Relaxed surfaces of Y5Sn3 (P63/mcm)

Miller indices refer to the conventional cell with roughly a = 8.9 Å, c = 6.5 Å. A slab's termination, or an adsorbate's site, needn't be the most stable one. Unless it was free, the lattice is the bulk crystal's, which may come from another functional.

A (11-22) slab (24 Sn and 40 Y atoms, net moment 14.5 μB), relaxed in r2SCAN+rVV10:
64
Lattice="11.079 0 0 0 15.4663 0 0 0 24.7542" pbc="T T F"
Sn 7.925 0 7.891
Y 2.216 1.868 8.129
Sn 6.885 4.738 8.097
Sn 6.885 10.728 8.097
Y 2.216 13.598 8.129
Y 9.226 2.775 8.268
Y 3.8 5.102 8.287
Y 3.8 10.364 8.287
Y 9.226 12.691 8.268
Sn 0.727 4.64 8.623
Y 6.843 7.733 8.566
Sn 0.727 10.826 8.623
Y 1.048 7.733 8.697
Sn 10.925 0 8.93
Y 5.806 1.883 9.158
Y 5.806 13.583 9.158
Sn 4.013 7.733 10.064
Y 9.524 5.808 10.408
Y 9.524 9.658 10.408
Sn 3.457 3.046 10.824
Sn 3.457 12.42 10.824
Y 0.258 2.502 11.002
Y 5.803 5.178 11.029
Y 5.803 10.289 11.029
Y 0.258 12.964 11.002
Y 8.476 0 11.12
Y 3.224 0 11.155
Sn 8.201 3.06 11.356
Sn 8.201 12.407 11.356
Y 2.127 5.829 11.681
Y 2.127 9.637 11.681
Sn 7.573 7.733 11.811
Sn 0.474 0 12.943
Y 5.921 1.904 13.074
Y 5.921 13.562 13.074
Sn 10.926 4.674 13.398
Sn 10.926 10.793 13.398
Y 4.823 7.733 13.6
Y 10.651 7.733 13.634
Y 2.245 2.556 13.726
Y 2.245 12.911 13.726
Y 7.789 5.231 13.752
Y 7.789 10.235 13.752
Sn 4.591 4.687 13.93
Sn 4.591 10.779 13.93
Y 9.603 1.925 14.346
Y 9.603 13.541 14.346
Sn 4.034 0 14.69
Y 2.242 5.85 15.596
Y 2.242 9.617 15.596
Sn 8.202 7.733 15.824
Y 6.999 0 16.057
Sn 7.32 3.093 16.131
Sn 7.32 12.373 16.131
Y 1.204 0 16.189
Y 4.247 2.631 16.467
Y 9.901 4.958 16.486
Y 9.901 10.508 16.486
Y 4.247 12.835 16.467
Y 5.831 5.865 16.626
Y 5.831 9.601 16.626
Sn 1.162 2.995 16.657
Sn 1.162 12.471 16.657
Sn 0.123 7.733 16.863

A (10-10) slab (12 Sn and 20 Y atoms, net moment 6.7 μB), relaxed in r2SCAN+rVV10 with the first 12 atoms held:
32
Lattice="6.5581 0 0 0 8.9295 0 0 0 28.9116" pbc="T T F"
Sn 1.64 2.704 12.334
Sn 4.919 6.225 12.334
Y 0 0 12.805
Y 3.279 0 12.805
Y 4.919 3.394 13.528
Y 1.64 5.536 13.528
Sn 4.919 0.944 15.383
Y 1.64 2.323 15.383
Y 4.919 6.606 15.383
Sn 1.64 7.986 15.383
Y 4.919 3.394 17.238
Y 1.64 5.536 17.238
Y 4.919 2.448 7.654
Sn 1.64 3.407 7.687
Sn 4.919 5.522 7.687
Y 1.64 6.481 7.654
Y 1.64 1.08 9.535
Y 4.919 7.85 9.535
Y 0 4.465 10.219
Y 3.279 4.465 10.219
Sn 4.919 1.75 10.672
Sn 1.64 7.18 10.672
Y 0 0 18.023
Y 3.279 0 18.023
Sn 1.64 2.723 18.367
Sn 4.919 6.206 18.367
Sn 4.919 1.74 20.359
Y 0 4.465 20.439
Y 3.279 4.465 20.439
Sn 1.64 7.19 20.359
Y 1.64 1.232 21.033
Y 4.919 7.698 21.033

A (21-31) slab (24 Sn and 40 Y atoms, net moment 11.8 μB), relaxed in r2SCAN+rVV10:
64
Lattice="11.079 0 0 4.1654 15.3107 0 0 0 25.2082" pbc="T T F"
Y 7.46 3.298 7.934
Sn 9.62 13.922 7.864
Y 5.905 9.025 8.149
Y 11.288 2.772 8.17
Sn 12.415 5.696 8.511
Sn 9.067 9.167 8.482
Y 2.798 0.167 8.639
Sn 6.151 6.007 8.637
Y 11.502 11.583 8.573
Y 12.547 15.274 8.563
Sn 2.885 9.656 8.762
Y 3.736 3.837 8.876
Y 9.291 5.945 8.964
Y 4.114 12.674 9.193
Y 7.685 11.809 9.289
Sn 5.66 1.4 9.49
Y 11.461 8.1 10.189
Sn 9.23 2.995 10.413
Y 3.906 7.167 10.541
Sn 5.294 10.349 11.019
Y 9.765 13.86 10.958
Sn 12.941 13.618 11.111
Y 11.153 0.709 11.155
Y 12.237 4.541 11.332
Y 7.666 8.377 11.342
Sn 10.025 10.766 11.29
Sn 6.569 14.013 11.325
Y 6.598 4.647 11.39
Y 13.175 10.528 11.678
Y 3.756 1.9 11.922
Y 7.384 1.073 12.156
Sn 9.616 6.172 12.219
Sn 13.109 7.514 12.99
Y 4.262 12.613 13.053
Y 7.89 11.786 13.287
Y 9.55 3.158 13.53
Y 5.048 9.039 13.819
Sn 1.621 2.92 13.918
Y 3.98 5.308 13.866
Y 10.488 9.145 13.877
Sn 9.243 14.984 13.883
Sn 9.784 0.067 14.097
Y 11.572 12.977 14.053
Sn 6.352 3.336 14.189
Y 6.046 15.137 14.251
Y 7.74 6.519 14.668
Sn 13.495 10.691 14.795
Y 11.264 5.586 15.019
Sn 5.986 12.286 15.718
Y 3.961 1.877 15.919
Y 7.532 1.012 16.016
Y 2.354 7.741 16.244
Y 7.91 9.848 16.333
Sn 8.761 4.03 16.447
Y 11.223 2.103 16.635
Sn 5.495 7.679 16.571
Y 8.848 13.519 16.569
Y 14.343 13.723 16.645
Sn 2.579 4.519 16.727
Sn 10.31 7.99 16.697
Y 11.437 10.914 17.038
Y 5.741 4.661 17.06
Y 4.185 10.388 17.274
Sn 6.192 15.075 17.344

A (10-12) slab (24 Sn and 40 Y atoms, net moment 11.5 μB), relaxed in r2SCAN+rVV10:
64
Lattice="8.9295 0 0 0 16.7992 0 0 0 26.7373" pbc="T T F"
Sn 1.626 5.937 7.745
Sn 2.839 14.337 7.745
Y 4.386 0.078 8.227
Y 0.079 8.477 8.227
Y 7.858 4.863 8.416
Y 5.536 13.263 8.416
Sn 5.361 3.098 8.758
Sn 8.033 11.497 8.758
Y 2.154 3.277 9.083
Y 4.363 6.126 9.112
Y 2.31 11.676 9.083
Y 0.101 14.526 9.112
Y 7.844 1.551 9.829
Y 5.55 9.951 9.829
Sn 1.761 0.37 10.006
Sn 2.703 8.769 10.006
Sn 7.105 7.248 10.444
Sn 6.289 15.648 10.444
Y 1.061 6.207 11.143
Y 3.404 14.606 11.143
Y 4.475 1.429 11.335
Y 8.919 9.829 11.335
Sn 3.515 4.48 11.848
Sn 0.95 12.879 11.848
Y 6.726 4.494 11.908
Y 6.668 12.893 11.908
Y 4.481 7.478 12.309
Y 8.913 15.878 12.309
Y 1.082 2.775 12.647
Y 3.383 11.174 12.647
Sn 7.165 1.68 13.08
Sn 6.23 10.08 13.08
Sn 2.7 0.161 13.657
Sn 1.765 8.561 13.657
Y 7.847 7.466 14.09
Y 5.547 15.865 14.09
Y 4.449 2.762 14.429
Y 0.016 11.162 14.429
Y 2.204 5.747 14.829
Y 2.261 14.146 14.829
Sn 5.414 5.761 14.889
Sn 7.98 14.16 14.889
Y 0.01 0.412 15.402
Y 4.455 8.811 15.402
Y 7.869 4.034 15.594
Y 5.525 12.434 15.594
Sn 1.825 2.993 16.293
Sn 2.64 11.392 16.293
Sn 6.226 1.471 16.732
Sn 7.168 9.871 16.732
Y 3.379 0.29 16.908
Y 1.086 8.689 16.908
Y 4.566 4.114 17.625
Y 8.828 12.514 17.625
Y 6.775 6.964 17.654
Y 6.619 15.364 17.654
Sn 3.568 7.143 17.979
Sn 0.896 15.542 17.979
Y 1.071 5.377 18.321
Y 3.394 13.777 18.321
Y 8.85 1.763 18.51
Y 4.544 10.163 18.51
Sn 7.303 4.303 18.992
Sn 6.091 12.703 18.992

A (22-41) slab (30 Sn and 50 Y atoms, net moment 11.8 μB), relaxed in r2SCAN+rVV10:
80
Lattice="15.4663 0 0 7.7331 13.8552 0 0 0 25.8664" pbc="T T F"
Y 10.415 12.135 7.84
Sn 12.422 7.361 7.903
Sn 18.462 7.385 7.901
Y 15.449 7.009 8.153
Y 13.444 10.365 8.242
Sn 15.439 3.602 8.34
Y 17.603 10.424 8.329
Y 13.136 1.373 8.711
Y 2.38 1.541 8.699
Sn 7.809 13.334 8.975
Y 9.608 6.949 9.259
Y 5.8 7.024 9.263
Y 12.832 4.734 9.559
Y 18.076 4.776 9.572
Y 7.707 10.167 9.614
Sn 12.501 13.459 9.663
Sn 10.784 9.875 9.806
Sn 18.467 13.444 9.784
Sn 20.146 9.956 9.855
Y 9.659 2.804 10.15
Y 5.81 2.854 10.174
Y 15.486 13.289 10.35
Sn 15.472 9.788 10.468
Y 13.01 7.827 10.948
Y 17.914 7.834 10.959
Sn 15.456 5.849 11.075
Y 15.459 2.448 11.411
Y 21.278 12.821 11.364
Y 9.636 12.872 11.441
Sn 3.042 2.324 11.728
Sn 12.405 2.309 11.693
Sn 4.693 5.733 11.857
Sn 10.773 5.709 11.861
Y 12.854 11.016 11.874
Y 18.051 11 11.925
Y 7.729 5.598 12.176
Sn 7.74 2.142 12.462
Y 5.859 9.114 12.488
Y 9.613 9.097 12.483
Y 5.202 0.225 12.891
Y 10.265 0.228 12.975
Y 13.587 5.212 13.383
Y 17.341 5.195 13.379
Sn 15.46 12.167 13.404
Y 15.471 8.71 13.691
Y 5.148 3.309 13.942
Y 10.346 3.292 13.992
Sn 12.426 8.599 14.005
Sn 18.507 8.576 14.009
Sn 20.158 11.985 14.138
Sn 10.794 11.999 14.174
Y 13.564 1.437 14.425
Y 1.922 1.488 14.503
Y 7.74 11.861 14.456
Sn 7.744 8.46 14.792
Y 5.286 6.475 14.908
Y 10.189 6.482 14.918
Sn 7.728 4.52 15.398
Y 7.713 1.019 15.517
Y 13.541 11.504 15.716
Y 17.389 11.454 15.692
Sn 3.053 4.352 16.012
Sn 4.733 0.865 16.083
Sn 12.416 4.434 16.061
Sn 10.698 0.849 16.203
Y 15.493 4.142 16.252
Y 20.589 9.532 16.295
Y 10.368 9.575 16.307
Y 17.399 7.284 16.603
Y 13.591 7.359 16.607
Sn 15.39 0.975 16.891
Y 20.82 12.767 17.167
Y 10.064 12.936 17.156
Y 5.597 3.884 17.537
Sn 7.761 10.706 17.527
Y 9.755 3.944 17.624
Y 7.75 7.3 17.713
Y 12.785 2.174 18.027
Sn 4.737 6.924 17.965
Sn 10.778 6.947 17.964

A (21-32) slab (30 Sn and 50 Y atoms, net moment 17.8 μB), relaxed in r2SCAN+rVV10:
80
Lattice="11.079 0 0 3.315 18.7339 0 0 0 25.4821" pbc="T T F"
Y 1.748 0.9 7.649
Y 3.516 10.193 7.735
Sn 1.483 4.039 7.79
Sn 9.557 0.467 8.001
Y 6.702 11.391 8.13
Sn 4.784 0.603 8.195
Y 3.319 6.454 8.172
Sn 5.824 8.346 8.484
Y 4.06 13.905 8.584
Y 9.365 14.008 8.655
Y 10.533 17.379 8.849
Y 7.134 2.517 8.891
Y 9.051 8.138 8.935
Sn 12.18 8.602 8.902
Y 6.723 16.6 9.065
Sn 9.029 5.032 9.168
Y 10.94 2.501 9.836
Y 12.33 11.612 9.752
Sn 12.232 14.807 9.775
Sn 9.171 11.23 9.89
Y 3.437 3.29 10.021
Y 3.151 17.257 10.088
Sn 4.431 11.526 10.421
Y 6.065 5.949 10.481
Y 11.696 5.986 10.552
Sn 2.154 0.427 10.792
Sn 8.557 0.658 11.042
Y 6.74 13.454 11.115
Y 3.219 8.627 11.183
Sn 8.736 15.795 11.227
Y 5.375 0.24 11.264
Y 6.877 9.487 11.29
Y 8.803 3.715 11.985
Sn 8.706 6.95 11.951
Y 10.529 13.213 12.033
Sn 5.696 3.322 12.087
Y 10.582 9.376 12.216
Y 3.094 14.177 12.167
Sn 0.926 3.65 12.594
Y 11.402 16.795 12.688
Y 5.74 16.852 12.794
Sn 12.901 11.263 12.888
Y 10.733 0.736 13.315
Y 3.245 5.537 13.266
Y 3.298 1.7 13.45
Sn 8.132 11.592 13.395
Sn 5.121 7.963 13.531
Y 5.024 11.199 13.497
Y 6.95 5.426 14.192
Y 8.452 14.674 14.218
Y 10.608 6.286 14.299
Sn 8.406 17.853 14.255
Y 7.087 1.46 14.367
Sn 5.27 14.255 14.44
Sn 11.673 14.486 14.69
Y 2.131 8.927 14.93
Y 7.763 8.965 15.001
Sn 9.396 3.387 15.061
Y 2.912 16.39 15.394
Y 10.39 11.623 15.461
Sn 4.656 3.683 15.592
Y 2.887 12.413 15.646
Sn 1.595 0.106 15.708
Y 1.497 3.301 15.73
Sn 4.798 9.882 16.314
Y 10.419 17.047 16.417
Y 4.776 6.776 16.547
Sn 1.648 6.311 16.58
Y 6.693 12.397 16.591
Y 6.609 16.269 16.633
Y 4.462 0.905 16.827
Y 9.767 1.009 16.898
Sn 8.003 6.568 16.998
Y 10.508 8.459 17.31
Sn 9.043 14.31 17.287
Y 7.125 3.523 17.352
Sn 4.27 14.447 17.481
Y 10.311 4.721 17.747
Sn 12.344 10.874 17.692
Y 12.079 14.014 17.833

A (11-20) slab (18 Sn and 30 Y atoms, net moment 9.8 μB), relaxed in r2SCAN+rVV10 with the first 19 atoms held:
48
Lattice="6.5581 0 0 0 15.4663 0 0 0 28.567" pbc="T T F"
Sn 1.64 0 11.988
Y 4.919 5.878 12.115
Y 4.919 9.588 12.115
Sn 1.64 4.684 12.804
Sn 1.64 10.782 12.804
Y 1.64 7.733 13.186
Y 4.919 0 13.367
Sn 4.919 3.049 13.748
Sn 4.919 12.417 13.748
Y 1.64 1.855 14.438
Y 1.64 13.612 14.438
Sn 4.919 7.733 14.565
Y 0 5.155 15.509
Y 3.279 5.155 15.509
Y 0 10.311 15.509
Y 3.279 10.311 15.509
Sn 1.64 7.733 16.452
Y 4.919 1.855 16.579
Y 4.919 13.612 16.579
Y 4.919 2.129 7.801
Y 4.919 13.338 7.801
Sn 1.64 2.949 8.327
Sn 1.64 12.517 8.327
Y 1.64 0 8.819
Y 4.919 7.733 9.132
Sn 4.919 4.733 9.314
Sn 4.919 10.734 9.314
Y 1.64 5.775 9.851
Y 1.64 9.691 9.851
Sn 4.919 0 10.015
Y 0.003 2.565 11.038
Y 3.276 2.565 11.038
Y 0.003 12.901 11.038
Y 3.276 12.901 11.038
Sn 1.64 3.034 17.233
Sn 1.64 12.432 17.233
Y 1.64 0 17.595
Y 4.919 7.733 17.736
Sn 4.919 4.751 18.366
Sn 4.919 10.715 18.366
Y 1.64 5.771 18.819
Y 1.64 9.696 18.819
Sn 4.919 0 19.045
Y 0.019 2.503 19.895
Y 3.26 2.503 19.895
Y 0.019 12.963 19.895
Y 3.26 12.963 19.895
Sn 1.64 0 20.796

A (31-40) slab (30 Sn and 50 Y atoms, net moment 18.2 μB), relaxed in r2SCAN+rVV10 with the first 31 atoms held:
80
Lattice="6.5581 0 0 0 32.1957 0 0 0 26.4162" pbc="T T F"
Y 1.64 0.594 11.338
Y 4.919 16.742 11.512
Sn 1.64 29.754 11.818
Y 4.919 10.747 11.94
Y 1.64 18.821 12.027
Y 0 22.289 12.14
Y 3.279 22.289 12.14
Sn 1.64 12.086 12.271
Sn 1.64 25.028 12.332
Sn 4.919 0.977 12.663
Sn 4.919 13.918 12.724
Y 0 3.715 12.855
Y 3.279 3.715 12.855
Y 4.919 7.183 12.968
Y 1.64 15.257 13.056
Sn 4.919 28.446 13.178
Y 1.64 9.262 13.483
Y 4.919 25.41 13.657
Sn 1.64 6.227 13.962
Y 4.919 19.415 14.084
Y 1.64 27.489 14.172
Y 0 30.957 14.285
Y 3.279 30.957 14.285
Sn 1.64 20.754 14.416
Sn 1.64 1.5 14.477
Sn 4.919 9.645 14.808
Sn 4.919 22.586 14.869
Y 0 12.383 15
Y 3.279 12.383 15
Y 4.919 15.851 15.113
Y 1.64 23.925 15.2
Y 4.919 26.005 7.722
Sn 1.64 26.788 7.982
Sn 4.919 15.902 8.481
Sn 4.919 28.935 8.504
Y 3.3 18.524 8.655
Y 6.537 18.524 8.655
Y 1.64 29.794 8.714
Y 4.919 21.918 8.797
Sn 4.919 11.105 8.91
Y 1.64 24.128 9.311
Sn 1.64 21.1 9.503
Y 4.919 8.142 9.555
Y 1.64 10.194 9.848
Y 4.919 2.295 9.879
Y 3.306 13.612 9.93
Y 6.531 13.612 9.93
Sn 1.64 16.321 10.148
Sn 1.64 3.344 10.177
Sn 4.919 24.479 10.441
Sn 4.919 5.285 10.594
Y 3.285 27.24 10.712
Y 6.552 27.24 10.712
Y 1.64 6.474 10.814
Y 4.919 30.702 10.876
Sn 4.919 19.77 11.077
Sn 4.919 4.871 15.514
Y 1.64 17.942 15.57
Y 4.919 1.836 15.701
Sn 1.64 14.928 16.037
Y 1.64 4.048 16.196
Y 4.919 28.205 16.319
Y 0.004 7.452 16.356
Y 3.275 7.452 16.356
Sn 1.64 29.356 16.544
Sn 1.64 10.137 16.89
Sn 4.919 18.353 16.983
Sn 4.919 31.346 16.99
Y 1.64 0.106 17.248
Y 0.026 21.059 17.209
Y 3.253 21.059 17.209
Y 4.919 24.471 17.296
Y 1.64 26.519 17.595
Y 4.919 10.486 17.71
Sn 4.919 13.525 17.711
Sn 1.64 23.56 18.232
Y 1.64 12.844 18.261
Y 0.019 16.153 18.475
Y 3.26 16.153 18.475
Sn 1.64 18.763 18.623
